Relaxed structures from a DFT study of C on As's site at the Ga core of the 90° Shockley partial in GaAs (F-43m)

They can include metastable forms and reference structures, such as a clean host or a free molecule. Learned potentials proposed many of the starting structures, and made any amorphous part.

The defect in the dipole's cell (As287CGa288, charge -1), relaxed in r2SCAN:
576
Lattice="19.6274 -19.6999 0.0151 21.968 19.6999 -0.0305 0 0 16.0337" pbc="T T T"
As 15.689 -13.53 0.01
Ga 18.015 -12.712 0.009
As 17.977 -10.251 0.008
As 10.983 -10.244 0.021
Ga 20.3 -9.441 0.004
As 20.329 -6.98 0.006
As 27.201 -6.997 0
Ga 22.648 -6.161 0.004
Ga 29.504 -6.208 0.018
Ga 8.593 -6.086 0.009
Ga 15.707 -6.137 0
As 22.766 -3.698 0.002
As 29.561 -3.747 0.012
Ga 3.816 -2.853 0.008
Ga 18.191 -2.869 0.001
Ga 25.084 -2.866 -0.006
As 18.528 -0.424 -0.001
Ga 1.115 0.418 0.015
Ga 7.899 0.427 0.03
As 35.451 2.83 0.004
As 21.135 2.869 -0.004
Ga 16.615 3.746 -0.006
Ga 23.465 3.709 -0.006
Ga 37.767 3.712 -0.012
As 30.603 6.112 0.031
As 16.703 6.182 0.004
As 23.579 6.164 -0.002
Ga 18.996 6.988 -0.002
Ga 25.909 6.982 0.001
Ga 32.942 6.967 0
As 12.13 9.407 -0.013
As 19.02 9.436 0.002
As 25.947 9.444 -0.002
Ga 14.424 10.2 0.026
Ga 21.317 10.266 -0.007
Ga 28.273 10.274 0.009
As 21.281 12.722 -0.011
As 28.248 12.738 -0.008
Ga 16.685 13.463 -0.009
Ga 23.584 13.55 -0.014
As 23.477 16.004 -0.025
Ga 18.848 16.8 -0.021
As 3.453 -0.408 0.067
Ga 30.588 3.625 0.086
As 14.402 12.641 0.068
Ga 31.87 -3.018 0.215
Ga 13.874 0.617 0.264
As 32.427 -0.627 0.723
Ga 11.623 0.61 1.282
As 34.721 -0.613 1.742
As 12.237 -3.557 1.844
Ga 12.179 -6.037 1.939
As 28.789 -0.475 1.949
Ga 24.322 0.426 1.933
As 10.958 2.929 1.896
Ga 6.513 3.738 1.913
Ga 8.71 7.002 1.94
As 17.007 -16.812 2.005
Ga 19.323 -15.988 2.002
As 19.187 -13.536 2.008
As 26.056 -13.521 1.981
Ga 14.482 -12.741 2.016
Ga 21.498 -12.727 2.002
As 14.472 -10.259 2.009
As 21.451 -10.27 2.004
As 28.307 -10.263 1.989
Ga 23.76 -9.463 1.996
Ga 30.614 -9.514 2.001
Ga 9.817 -9.372 2.026
Ga 16.811 -9.434 2.015
As 30.605 -7.084 2.008
As 16.845 -6.965 2.019
As 23.777 -7.002 2.001
As 9.826 -6.88 2.01
Ga 19.183 -6.156 2.013
Ga 26.076 -6.182 2.001
As 5.027 -3.66 2.023
As 19.307 -3.694 2.018
As 26.166 -3.722 1.998
Ga 35.105 -3.033 2.008
Ga 21.645 -2.865 2.004
Ga 28.469 -2.935 2.013
Ga 14.68 -2.804 1.977
As 21.969 -0.413 1.986
Ga 17.492 0.41 2.03
Ga 39.278 0.433 1.969
As 4.253 2.871 1.991
As 17.701 2.869 2
As 24.631 2.874 1.988
Ga 34.164 3.58 2.01
Ga 20.005 3.696 2.001
Ga 27.005 3.674 1.998
Ga 13.199 3.813 1.966
As 27.087 6.144 2
As 34.106 6.081 1.996
As 13.264 6.234 2
As 20.123 6.152 2.003
Ga 15.566 6.979 2.009
Ga 22.43 6.988 2.002
Ga 29.436 6.953 2.04
As 15.578 9.417 2.025
As 22.47 9.447 2
As 29.463 9.441 2.013
Ga 17.867 10.238 2.007
Ga 24.784 10.277 2.001
As 17.831 12.687 2.006
As 24.761 12.738 1.994
Ga 20.115 13.525 1.995
Ga 27.08 13.581 2
As 20.006 15.979 1.983
Ga 22.288 16.821 1.978
As 21.961 19.277 1.98
Ga 32.889 -6.305 2.115
Ga 7.349 -2.774 2.053
As 15.202 -0.395 2.057
Ga 4.653 0.425 2.058
As 31.712 2.775 2.139
As 32.854 -3.872 2.239
As 7.035 -0.325 2.181
Ga 31.033 0.4 2.453
As 11.745 -0.356 3.621
Ga 11.191 -2.743 3.909
As 38.078 -0.426 3.913
Ga 27.643 0.406 3.903
Ga 35.697 0.419 3.88
Ga 9.851 3.794 3.928
As 9.845 6.228 3.943
As 20.458 -16.824 4.018
Ga 22.755 -16 4.022
As 22.631 -13.551 4.015
As 15.689 -13.541 4.015
Ga 18.019 -12.724 4.014
Ga 24.927 -12.743 4.009
As 17.983 -10.264 4.013
As 24.875 -10.293 4.009
As 10.982 -10.249 4.025
Ga 20.306 -9.451 4.011
Ga 27.166 -9.489 4
Ga 13.309 -9.38 4.004
As 27.159 -7.051 4.007
As 20.334 -6.992 4.01
As 13.324 -6.892 3.98
Ga 29.467 -6.339 4.012
Ga 22.652 -6.175 4.008
Ga 15.683 -6.105 4.02
Ga 8.674 -5.986 4.025
As 29.46 -3.921 4.001
As 36.237 -3.767 4.031
As 22.764 -3.713 4.003
As 15.777 -3.639 4.029
As 8.697 -3.482 4.027
Ga 3.788 -2.87 4.017
Ga 25.074 -2.88 3.999
Ga 18.159 -2.849 4.017
As 3.446 -0.418 4.013
As 25.344 -0.424 3.974
Ga 1.132 0.421 3.992
Ga 14.042 0.395 4.044
Ga 20.865 0.418 4.024
As 28.147 2.831 4.025
As 14.273 2.869 3.958
As 21.141 2.871 4.005
As 35.433 2.863 3.996
As 7.566 3.003 3.992
Ga 16.567 3.679 4.003
Ga 23.475 3.704 3.997
Ga 37.781 3.701 3.978
As 16.675 6.136 4.012
As 23.591 6.166 4.001
Ga 12.133 7.009 4.003
Ga 18.973 6.958 4.006
Ga 25.922 6.993 4.002
Ga 32.943 6.956 4.008
As 12.127 9.439 4.01
As 19.008 9.412 4.007
As 25.968 9.462 4.001
Ga 14.435 10.19 4.038
Ga 21.304 10.251 4.005
Ga 28.3 10.311 4.009
As 21.271 12.707 4
As 28.306 12.794 3.998
Ga 16.686 13.481 4.019
Ga 23.572 13.537 3.996
As 23.457 15.991 3.986
Ga 18.852 16.821 3.98
As 18.516 -0.405 4.076
Ga 30.57 3.617 4.132
As 30.597 6.105 4.072
As 14.421 12.621 4.079
Ga 31.668 -3.045 4.243
Ga 8.067 0.616 4.275
As 31.152 -0.639 4.77
Ga 10.301 0.597 5.324
As 28.849 -0.623 5.762
As 34.776 -0.478 5.926
Ga 39.256 0.421 5.928
As 10.926 2.919 5.914
As 16.985 -16.821 6.022
Ga 19.31 -16 6.034
As 19.178 -13.545 6.025
As 26.053 -13.52 6.035
Ga 14.518 -12.698 6.018
Ga 21.492 -12.736 6.028
As 21.443 -10.278 6.022
As 28.31 -10.27 6.005
As 14.49 -10.23 6.004
Ga 23.752 -9.475 6.024
Ga 30.608 -9.492 6.032
Ga 9.818 -9.378 6.03
Ga 16.825 -9.424 6.014
As 30.603 -7.059 6.04
As 16.858 -6.964 6.009
As 23.763 -7.016 6.018
As 9.825 -6.886 6.031
Ga 19.193 -6.156 6.012
Ga 26.062 -6.21 6.013
Ga 12.176 -6.044 6.006
As 26.127 -3.761 6.011
As 5.002 -3.69 6.016
As 19.318 -3.699 6.008
As 12.227 -3.56 6.003
Ga 28.425 -3.029 5.987
Ga 21.654 -2.871 6.007
Ga 35.078 -2.944 6.017
Ga 7.309 -2.795 6.016
As 21.983 -0.421 6.018
Ga 24.301 0.437 5.998
As 4.249 2.875 6.022
As 17.675 2.865 6.02
As 24.615 2.884 6.008
Ga 13.214 3.707 5.975
Ga 19.995 3.684 6.008
Ga 26.972 3.702 6.001
Ga 34.242 3.696 6.035
As 20.116 6.145 6.011
As 13.249 6.158 5.994
As 27.076 6.164 6.013
As 34.16 6.159 6.009
Ga 8.716 6.986 5.974
Ga 15.545 6.953 6.019
Ga 22.427 6.976 6.005
Ga 29.42 6.981 6.048
As 15.571 9.397 6.039
As 22.466 9.435 6.007
As 29.457 9.458 6.022
Ga 17.864 10.218 6.012
Ga 24.781 10.262 6.005
As 17.838 12.666 6.01
As 24.751 12.721 5.999
Ga 20.115 13.53 6.002
Ga 27.067 13.558 5.997
As 20.007 15.989 5.989
Ga 22.291 16.83 5.991
As 21.978 19.289 5.965
Ga 32.897 -6.295 6.093
Ga 14.637 -2.776 6.056
As 6.753 -0.39 6.086
Ga 4.472 0.414 6.054
Ga 17.31 0.418 6.073
Ga 6.52 3.739 6.073
As 32.866 -3.859 6.172
As 14.916 -0.326 6.2
As 31.912 2.829 6.15
Ga 32.55 0.445 6.459
As 10.183 -0.387 7.631
Ga 10.813 -2.763 7.911
As 25.504 -0.421 7.938
Ga 27.896 0.42 7.898
Ga 35.93 0.393 7.882
Ga 9.859 3.743 7.948
As 20.484 -16.821 8.045
As 15.688 -13.53 8.026
As 22.643 -13.549 8.036
Ga 18.015 -12.712 8.03
As 17.976 -10.251 8.024
As 24.894 -10.281 8.033
As 10.983 -10.244 8.037
Ga 13.319 -9.409 8.013
Ga 20.3 -9.441 8.025
Ga 27.184 -9.449 8.01
As 20.329 -6.98 8.022
As 27.201 -6.998 8.017
As 13.356 -6.937 7.989
Ga 22.648 -6.161 8.019
Ga 29.504 -6.209 8.037
Ga 8.593 -6.091 8.038
Ga 15.707 -6.136 8.016
As 36.226 -3.796 8.004
As 15.83 -3.68 8.012
As 22.766 -3.698 8.017
As 29.561 -3.748 8.03
As 8.498 -3.634 8.046
Ga 3.815 -2.853 8.035
Ga 18.189 -2.869 8.017
Ga 25.083 -2.865 8.01
As 18.523 -0.424 8.02
As 38.225 -0.436 7.964
Ga 1.113 0.418 8.04
Ga 20.845 0.418 8.001
As 35.451 2.83 8.019
As 21.134 2.868 8.013
As 28.184 2.86 7.982
As 14.319 3.005 8.029
Ga 16.607 3.747 8.026
Ga 23.464 3.708 8.011
Ga 37.767 3.712 8.003
As 30.603 6.112 8.047
As 9.833 6.188 7.976
As 16.7 6.182 8.026
As 23.579 6.164 8.014
Ga 12.123 6.966 7.996
Ga 18.993 6.987 8.017
Ga 25.909 6.981 8.019
Ga 32.942 6.967 8.015
As 12.129 9.401 8.006
As 19.019 9.435 8.021
As 25.947 9.443 8.015
Ga 14.422 10.197 8.044
Ga 21.315 10.265 8.011
Ga 28.272 10.272 8.027
As 21.28 12.721 8.008
As 28.247 12.736 8.011
Ga 16.684 13.461 8.008
Ga 23.583 13.549 8.005
As 23.477 16.003 7.996
Ga 18.848 16.799 7.996
Ga 22.8 -16.003 8.073
Ga 24.945 -12.743 8.063
As 3.449 -0.408 8.095
Ga 7.894 0.421 8.075
As 7.612 2.887 8.107
Ga 30.588 3.625 8.101
As 14.401 12.639 8.085
Ga 31.87 -3.018 8.232
Ga 13.855 0.62 8.291
As 32.428 -0.627 8.739
Ga 11.605 0.631 9.319
As 34.721 -0.615 9.759
As 12.24 -3.559 9.87
Ga 24.323 0.426 9.949
As 16.991 -16.815 10.026
Ga 19.302 -15.989 10.032
As 26.076 -13.612 10.048
As 19.182 -13.536 10.03
Ga 14.479 -12.741 10.032
Ga 21.495 -12.726 10.037
As 14.471 -10.259 10.025
As 21.448 -10.268 10.025
As 28.305 -10.266 10.007
Ga 30.61 -9.52 10.021
Ga 9.819 -9.377 10.045
Ga 16.809 -9.433 10.031
Ga 23.753 -9.447 10.024
As 30.605 -7.089 10.026
As 16.844 -6.964 10.035
As 23.773 -6.991 10.021
As 9.83 -6.886 10.032
Ga 19.183 -6.155 10.028
Ga 26.075 -6.179 10.018
Ga 12.181 -6.038 9.96
As 19.307 -3.694 10.033
As 26.167 -3.719 10.015
As 5.039 -3.643 10.047
Ga 35.104 -3.035 10.024
Ga 21.644 -2.863 10.018
Ga 28.469 -2.934 10.029
Ga 14.68 -2.803 9.995
As 28.789 -0.474 9.965
As 21.969 -0.413 10.001
Ga 39.273 0.431 9.986
As 10.889 2.921 9.975
As 17.702 2.867 10.022
As 24.633 2.874 10.004
Ga 34.161 3.579 10.024
Ga 20.006 3.695 10.02
Ga 27.006 3.674 10.014
Ga 13.141 3.802 10.015
As 27.088 6.144 10.017
As 34.105 6.08 10.011
As 13.253 6.223 10.022
As 20.124 6.152 10.02
Ga 8.689 7 9.98
Ga 15.556 6.971 10.03
Ga 22.431 6.99 10.019
As 15.572 9.41 10.044
As 22.472 9.449 10.018
As 29.464 9.441 10.031
Ga 17.861 10.234 10.026
Ga 24.787 10.282 10.018
As 17.827 12.683 10.024
As 24.767 12.744 10.012
Ga 20.112 13.522 10.013
Ga 27.087 13.595 10.018
As 20.003 15.976 10
Ga 22.283 16.818 9.997
As 21.956 19.273 9.999
Ga 32.887 -6.308 10.132
Ga 7.356 -2.723 10.103
As 15.185 -0.392 10.083
Ga 4.653 0.436 10.082
Ga 17.479 0.409 10.05
As 4.343 2.886 10.067
Ga 29.436 6.953 10.057
As 7.043 -0.263 10.245
As 31.71 2.776 10.154
As 32.853 -3.874 10.256
Ga 6.695 3.605 10.348
Ga 31.033 0.4 10.469
As 11.707 -0.343 11.649
Ga 11.19 -2.733 11.93
As 38.074 -0.43 11.93
Ga 27.644 0.407 11.92
Ga 35.694 0.417 11.896
As 20.445 -16.827 12.034
Ga 22.747 -16.021 12.04
As 22.642 -13.559 12.031
As 15.683 -13.541 12.031
Ga 18.011 -12.721 12.031
Ga 24.945 -12.737 12.021
As 10.984 -10.254 12.043
As 17.978 -10.261 12.029
As 24.87 -10.287 12.025
Ga 27.161 -9.484 12.015
Ga 13.309 -9.381 12.021
Ga 20.3 -9.446 12.028
As 20.332 -6.987 12.027
As 27.159 -7.048 12.022
As 13.326 -6.894 11.999
Ga 29.467 -6.338 12.028
Ga 22.646 -6.163 12.024
Ga 15.685 -6.107 12.037
Ga 8.676 -5.985 12.042
As 29.46 -3.921 12.018
As 36.233 -3.773 12.048
As 22.762 -3.704 12.02
As 15.779 -3.641 12.045
As 8.709 -3.481 12.045
Ga 3.782 -2.864 12.035
Ga 18.161 -2.85 12.034
Ga 25.074 -2.878 12.015
As 3.441 -0.42 12.03
As 25.345 -0.422 11.99
Ga 1.13 0.419 12.009
Ga 20.865 0.418 12.039
As 28.148 2.832 12.041
As 14.265 2.868 11.98
As 21.148 2.87 12.02
As 35.421 2.861 12.012
C 7.623 3.026 12.026
Ga 9.52 3.707 11.974
Ga 16.56 3.677 12.02
Ga 23.479 3.704 12.012
Ga 37.765 3.701 11.994
As 16.673 6.134 12.03
As 9.808 6.165 11.957
As 23.594 6.167 12.017
Ga 12.094 6.969 12.02
Ga 18.972 6.957 12.023
Ga 25.924 6.994 12.018
Ga 32.944 6.953 12.025
As 12.11 9.409 12.027
As 19.007 9.41 12.024
As 25.97 9.465 12.017
Ga 21.304 10.251 12.021
Ga 28.301 10.315 12.026
As 21.271 12.706 12.016
As 28.309 12.799 12.016
Ga 16.68 13.473 12.035
Ga 23.572 13.538 12.012
As 23.455 15.989 12.003
Ga 18.848 16.816 11.996
As 18.517 -0.407 12.09
Ga 14.012 0.397 12.069
Ga 30.57 3.617 12.149
As 30.598 6.104 12.089
Ga 14.418 10.174 12.055
As 14.414 12.609 12.095
Ga 31.668 -3.044 12.259
Ga 7.994 1.024 12.261
As 31.153 -0.638 12.787
Ga 10.228 0.667 13.301
Ga 6.689 3.631 13.696
As 28.85 -0.622 13.779
As 34.776 -0.478 13.944
Ga 39.253 0.419 13.945
As 10.888 2.973 13.889
As 16.968 -16.824 14.034
Ga 19.287 -16.001 14.037
As 26.073 -13.595 14.001
As 19.173 -13.544 14.037
Ga 14.516 -12.699 14.035
Ga 21.488 -12.735 14.026
As 21.439 -10.276 14.034
As 28.308 -10.267 14.018
As 14.49 -10.231 14.022
Ga 23.744 -9.458 14.027
Ga 30.605 -9.494 14.044
Ga 9.819 -9.381 14.046
Ga 16.824 -9.424 14.031
As 16.858 -6.964 14.026
As 23.759 -7.004 14.031
As 9.829 -6.89 14.044
Ga 19.193 -6.155 14.03
Ga 26.061 -6.208 14.028
Ga 12.178 -6.042 14.023
As 26.127 -3.759 14.028
As 5.017 -3.667 14.026
As 19.318 -3.699 14.026
As 12.229 -3.558 14.019
Ga 28.425 -3.028 14.003
Ga 21.654 -2.869 14.027
Ga 35.077 -2.944 14.034
Ga 7.317 -2.731 13.998
As 21.985 -0.42 14.034
As 6.781 -0.312 14.032
Ga 24.302 0.438 14.014
As 4.335 2.886 13.984
As 17.684 2.863 14.028
As 24.617 2.884 14.025
Ga 13.182 3.726 13.972
Ga 20.002 3.684 14.021
Ga 26.973 3.703 14.019
As 20.119 6.145 14.026
As 13.251 6.169 14.008
As 27.077 6.164 14.03
As 34.158 6.158 14.028
Ga 8.698 6.992 13.962
Ga 15.546 6.958 14.033
Ga 22.43 6.979 14.021
As 22.47 9.439 14.023
As 29.458 9.459 14.038
Ga 17.863 10.219 14.027
Ga 24.785 10.269 14.021
As 17.837 12.666 14.027
As 24.759 12.73 14.015
Ga 20.114 13.53 14.018
Ga 27.076 13.576 14.013
As 20.004 15.988 14.005
Ga 22.288 16.828 14.005
As 21.975 19.286 13.98
As 30.603 -7.061 14.055
Ga 32.896 -6.296 14.108
Ga 14.639 -2.78 14.072
Ga 4.481 0.425 14.061
Ga 17.312 0.417 14.086
Ga 34.239 3.695 14.055
Ga 29.421 6.981 14.065
As 15.57 9.4 14.055
As 32.866 -3.859 14.189
As 14.919 -0.331 14.21
As 31.91 2.828 14.169
Ga 32.55 0.445 14.476
As 10.184 -0.368 15.616
Ga 10.808 -2.746 15.917
Ga 27.896 0.42 15.915
Ga 35.93 0.393 15.9
As 7.614 2.891 15.918
Ga 9.862 3.759 15.939
As 20.481 -16.821 16.026
Ga 22.796 -16.004 16
As 22.642 -13.55 16.03
Ga 24.942 -12.739 15.993
As 24.893 -10.278 16.019
Ga 13.319 -9.41 16.031
Ga 27.184 -9.449 16.02
As 13.357 -6.938 16.006
As 36.226 -3.794 16.022
As 15.832 -3.682 16.029
As 8.496 -3.628 16.029
As 25.504 -0.421 15.956
As 38.225 -0.435 15.982
Ga 20.848 0.418 16.017
As 28.184 2.86 16
As 14.329 3.002 16.007
As 9.833 6.2 15.971
Ga 12.125 6.973 16.009
